Relaxed surfaces of LaNb7Cr16 (P-43m)

Miller indices refer to the conventional cell with roughly a = 7.0 Å. A slab's termination, or an adsorbate's site, needn't be the most stable one. Unless it was free, the lattice is the bulk crystal's, which may come from another functional.

A (100) slab with Cr16La4Nb6 beyond the crystal's formula (Cr32La5Nb13), relaxed in r2SCAN:
50
Lattice="7.035 0 0 0 7.0404 0 0 0 30.1328" pbc="T T F"
La 7.034 -0.001 7.399
La 3.517 3.52 7.392
Cr 4.295 0.874 8.687
Cr 6.25 2.65 8.684
Cr 0.785 4.392 8.685
Cr 2.739 6.169 8.687
Nb 1.759 1.761 9.764
Nb 5.275 5.28 9.764
Cr 6.174 0.907 10.505
Cr 4.376 2.618 10.509
Cr 2.66 4.423 10.51
Cr 0.861 6.133 10.506
Nb 3.518 0 11.446
Nb 0 3.521 11.453
Cr 0.883 0.933 12.277
Cr 2.674 2.652 12.316
Cr 4.361 4.389 12.316
Cr 6.152 6.108 12.278
Nb 5.228 1.808 13.174
Nb 1.807 5.233 13.174
Cr 2.744 0.952 14.107
Cr 0.908 2.68 14.114
Cr 6.127 4.362 14.115
Cr 4.289 6.088 14.108
La 0 0 15.066
Nb 3.517 3.52 15.066
Cr 4.289 0.953 16.025
Cr 6.127 2.679 16.018
Cr 0.908 4.361 16.019
Cr 2.744 6.088 16.026
Nb 1.807 1.807 16.959
Nb 5.228 5.233 16.959
Cr 4.361 2.651 17.817
Cr 2.674 4.389 17.817
Cr 6.152 0.932 17.855
Cr 0.883 6.108 17.855
Nb 3.518 0 18.687
Nb 0 3.52 18.679
Cr 0.861 0.907 19.627
Cr 2.66 2.617 19.623
Cr 4.376 4.422 19.623
Cr 6.174 6.133 19.628
Nb 5.275 1.761 20.368
Nb 1.759 5.279 20.369
Cr 2.739 0.872 21.446
Cr 0.785 2.649 21.448
Cr 6.25 4.39 21.449
Cr 4.295 6.166 21.446
La 7.034 0.001 22.734
La 3.517 3.52 22.74

A (100) slab with La4 beyond the crystal's formula (Cr64La8Nb28), relaxed in r2SCAN:
100
Lattice="7.0404 0 0 0 14.07 0 0 0 30.1328" pbc="T T F"
La 6.994 0.079 7.406
La 0.047 6.958 7.406
La 3.52 10.553 7.386
Nb 3.52 3.518 8.223
Cr 2.673 0.867 8.662
Cr 0.919 2.766 8.716
Cr 6.122 4.271 8.716
Cr 4.368 6.169 8.663
Cr 2.67 7.828 8.72
Cr 0.871 9.771 8.675
Cr 6.169 11.336 8.675
Cr 4.371 13.279 8.72
Nb 5.243 1.791 9.772
Nb 1.797 5.245 9.772
Nb 5.277 8.792 9.757
Nb 1.764 12.314 9.757
Cr 0.911 0.851 10.497
Cr 6.13 6.186 10.497
Cr 0.907 7.906 10.505
Cr 2.617 9.706 10.51
Cr 4.424 11.4 10.51
Cr 6.134 13.201 10.505
Cr 2.611 2.632 10.608
Cr 4.429 4.405 10.608
Nb 0 10.553 11.443
Nb 0 3.518 11.456
Nb 3.533 7.042 11.453
Nb 3.508 14.064 11.453
Cr 6.105 0.88 12.261
Cr 4.387 2.666 12.344
Cr 2.654 4.371 12.344
Cr 0.936 6.156 12.261
Cr 6.111 7.926 12.281
Cr 4.393 9.714 12.316
Cr 2.647 11.392 12.316
Cr 0.93 13.181 12.281
Nb 1.801 1.801 13.183
Nb 5.239 5.235 13.183
Nb 1.805 8.837 13.172
Nb 5.235 12.27 13.172
Cr 4.358 0.903 14.116
Cr 6.085 2.755 14.096
Cr 0.956 4.281 14.096
Cr 2.682 6.134 14.116
Cr 4.362 7.947 14.114
Cr 6.09 9.779 14.112
Cr 0.95 11.327 14.112
Cr 2.679 13.159 14.114
La 0 0.02 15.066
Nb 3.52 3.518 15.066
La 0 7.016 15.066
Nb 3.52 10.553 15.066
Cr 2.682 0.903 16.017
Cr 0.956 2.755 16.037
Cr 6.085 4.281 16.037
Cr 4.358 6.134 16.017
Cr 2.679 7.947 16.019
Cr 0.95 9.779 16.021
Cr 6.09 11.327 16.021
Cr 4.362 13.159 16.019
Nb 5.239 1.801 16.95
Nb 1.801 5.235 16.95
Nb 5.235 8.837 16.961
Nb 1.805 12.27 16.961
Cr 2.653 2.666 17.789
Cr 4.387 4.371 17.789
Cr 2.647 9.714 17.817
Cr 4.393 11.392 17.817
Cr 0.936 0.88 17.872
Cr 6.105 6.156 17.872
Cr 0.929 7.926 17.851
Cr 6.111 13.181 17.851
Nb 0 3.518 18.677
Nb 3.508 7.042 18.68
Nb 0 10.553 18.69
Nb 3.532 14.064 18.68
Cr 4.429 2.632 19.524
Cr 2.611 4.405 19.524
Cr 6.13 0.851 19.636
Cr 0.91 6.186 19.636
Cr 6.134 7.906 19.628
Cr 4.424 9.706 19.623
Cr 2.617 11.4 19.623
Cr 0.906 13.201 19.628
Nb 1.797 1.791 20.36
Nb 5.243 5.245 20.36
Nb 1.764 8.792 20.376
Nb 5.276 12.314 20.376
Cr 6.122 2.766 21.417
Cr 0.918 4.271 21.417
Cr 4.371 7.828 21.413
Cr 2.669 13.279 21.413
Cr 4.367 0.867 21.47
Cr 2.673 6.169 21.47
Cr 6.169 9.771 21.457
Cr 0.871 11.336 21.457
Nb 3.52 3.518 21.91
La 0.047 0.079 22.726
La 6.993 6.958 22.726
La 3.52 10.553 22.747

A (100) slab with Cr8La5Nb beyond the crystal's formula (Cr24La6Nb8), relaxed in r2SCAN:
38
Lattice="7.035 0 0 0 7.0404 0 0 0 26.6173" pbc="T T F"
La 5.058 2.025 7.36
La 1.974 5.017 7.359
Cr 0.953 2.654 8.644
Cr 6.085 4.386 8.645
Cr 2.749 1.007 8.706
Cr 4.286 6.031 8.704
La 7.034 0.001 9.459
Nb 3.517 3.521 9.894
Cr 6.147 2.667 10.623
Cr 0.888 4.374 10.622
Cr 4.296 0.939 10.67
Cr 2.739 6.101 10.67
Nb 1.772 1.776 11.603
Nb 5.263 5.264 11.604
Cr 6.171 0.898 12.424
Cr 0.865 6.143 12.424
Cr 4.386 2.638 12.459
Cr 2.65 4.402 12.459
Nb 3.518 0 13.309
Nb 0 3.52 13.309
Cr 0.865 0.898 14.193
Cr 2.65 2.639 14.158
Cr 4.386 4.402 14.158
Cr 6.171 6.142 14.193
Nb 5.263 1.776 15.013
Nb 1.772 5.264 15.014
Cr 2.739 0.939 15.947
Cr 4.296 6.102 15.948
Cr 0.888 2.666 15.995
Cr 6.147 4.374 15.995
Nb 3.517 3.52 16.724
La 7.034 7.039 17.158
Cr 4.286 1.009 17.913
Cr 2.749 6.033 17.911
Cr 6.085 2.654 17.972
Cr 0.953 4.386 17.973
La 1.974 2.024 19.258
La 5.058 5.015 19.257
